Relaxed surfaces of Ir5Al8 (Pm-3m)

Miller indices refer to the conventional cell with roughly a = 5.9 Å. A slab's termination, or an adsorbate's site, needn't be the most stable one. Unless it was free, the lattice is the bulk crystal's, which may come from another functional.

A (111) slab (48 Al and 30 Ir atoms), relaxed in r2SCAN:
78
Lattice="8.3215 0 0 0 14.4132 0 0 0 24.5117" pbc="T T F"
Ir 0 14.391 7.566
Al 0 2.442 7.974
Al 2.141 13.179 7.969
Al 6.181 13.179 7.969
Al 4.161 2.394 8.061
Al 0 9.612 8.087
Al 2.147 6.034 8.232
Al 6.175 6.034 8.232
Al 4.161 9.542 8.255
Ir 2.116 1.207 8.834
Ir 6.206 1.207 8.834
Ir 0 4.802 8.836
Ir 0 11.979 8.838
Ir 4.161 4.756 8.912
Ir 2.047 8.426 8.94
Ir 6.274 8.426 8.94
Ir 4.161 12.005 8.853
Al 4.161 7.202 9.642
Al 2.031 3.583 9.673
Al 6.29 3.583 9.673
Al 0 7.162 9.708
Al 2.084 10.864 9.696
Al 6.237 10.864 9.696
Al 4.161 14.379 9.671
Al 0 0.001 9.865
Ir 4.161 2.382 10.646
Ir 0 9.628 10.679
Al 0 4.794 11.29
Al 4.161 12.016 11.312
Al 2.046 1.172 11.371
Al 6.275 1.172 11.371
Al 4.161 4.858 11.383
Al 2.131 8.389 11.413
Al 6.191 8.389 11.413
Al 0 12.057 11.386
Ir 2.086 3.594 12.24
Ir 6.235 3.594 12.24
Ir 0 0 12.256
Ir 4.161 0 12.256
Ir 0 7.207 12.256
Ir 4.161 7.207 12.256
Ir 2.086 10.819 12.272
Ir 6.235 10.819 12.272
Al 0 2.356 13.125
Al 2.131 6.025 13.098
Al 6.191 6.025 13.098
Al 4.161 9.556 13.129
Al 2.046 13.241 13.141
Al 6.275 13.241 13.141
Al 4.161 2.397 13.199
Al 0 9.619 13.222
Ir 0 4.785 13.833
Ir 4.161 12.032 13.866
Al 0 -0.001 14.647
Al 4.161 0.034 14.841
Al 2.084 3.549 14.816
Al 6.237 3.549 14.816
Al 0 7.251 14.803
Al 2.031 10.83 14.839
Al 6.29 10.83 14.839
Al 4.161 7.211 14.869
Ir 2.047 5.987 15.572
Ir 6.274 5.987 15.572
Ir 4.161 9.657 15.599
Ir 0 2.435 15.674
Ir 4.161 2.408 15.658
Ir 0 9.611 15.676
Ir 2.116 13.206 15.678
Ir 6.206 13.206 15.678
Al 4.161 4.871 16.256
Al 2.147 8.379 16.28
Al 6.175 8.379 16.28
Al 0 4.801 16.424
Al 2.141 1.234 16.542
Al 6.181 1.234 16.542
Al 0 11.971 16.538
Al 4.161 12.019 16.451
Ir 0 0.022 16.946

A (111) slab with F added as an adsorbate (48 Al, 1 F and 30 Ir atoms), relaxed in r2SCAN with the first 43 atoms held:
79
Lattice="8.3215 0 0 0 14.4132 0 0 0 24.5117" pbc="T T F"
Ir 0 14.391 6.316
Al 0 2.442 6.724
Al 2.141 13.179 6.719
Al 6.181 13.179 6.719
Al 4.161 2.394 6.811
Al 0 9.612 6.837
Al 2.147 6.034 6.982
Al 6.175 6.034 6.982
Al 4.161 9.542 7.005
Ir 2.116 1.207 7.584
Ir 6.206 1.207 7.584
Ir 0 4.802 7.586
Ir 0 11.979 7.588
Ir 4.161 12.005 7.603
Ir 4.161 4.756 7.662
Ir 2.047 8.426 7.69
Ir 6.274 8.426 7.69
Al 2.031 3.583 8.423
Al 6.29 3.583 8.423
Al 4.161 7.202 8.392
Al 2.084 10.864 8.446
Al 6.237 10.864 8.446
Al 4.161 14.379 8.421
Al 0 7.162 8.458
Al 0 0.001 8.615
Ir 4.161 2.382 9.396
Ir 0 9.628 9.429
Al 0 4.794 10.04
Al 2.046 1.172 10.121
Al 6.275 1.172 10.121
Al 4.161 4.858 10.133
Al 4.161 12.016 10.062
Al 0 12.057 10.136
Al 2.131 8.389 10.163
Al 6.191 8.389 10.163
Ir 0 0 11.006
Ir 4.161 0 11.006
Ir 2.086 3.594 10.99
Ir 6.235 3.594 10.99
Ir 0 7.207 11.006
Ir 4.161 7.207 11.006
Ir 2.086 10.819 11.022
Ir 6.235 10.819 11.022
Al 2.129 6.02 11.847
Al 6.192 6.02 11.848
Al 4.161 9.57 11.814
Al 0 2.366 11.86
Al 2.049 13.232 11.883
Al 6.273 13.232 11.883
Al 4.161 2.399 11.954
Al 0 9.613 11.977
Ir 0 4.787 12.582
Ir 4.161 12.035 12.646
Al 0.002 0.03 13.373
Al 4.161 0.028 13.601
Al 2.089 3.544 13.56
Al 6.232 3.544 13.56
Al 0 7.241 13.553
Al 4.161 7.177 13.609
Al 2.023 10.839 13.594
Al 6.298 10.839 13.594
Ir 2.048 5.972 14.323
Ir 6.274 5.972 14.323
Ir 4.161 9.628 14.259
Ir 0 2.443 14.415
Ir 4.16 2.4 14.419
Ir 0 9.604 14.433
Ir 2.097 13.215 14.41
Ir 6.224 13.215 14.411
Al 4.161 4.861 15.029
Al 2.149 8.364 15
Al 6.172 8.364 15
Al 0 4.8 15.18
Al 2.139 1.249 15.303
Al 6.182 1.25 15.304
Al 0 11.957 15.292
Al 4.162 12.003 15.272
Ir 8.32 0.015 15.657
F 4.153 11.954 16.933
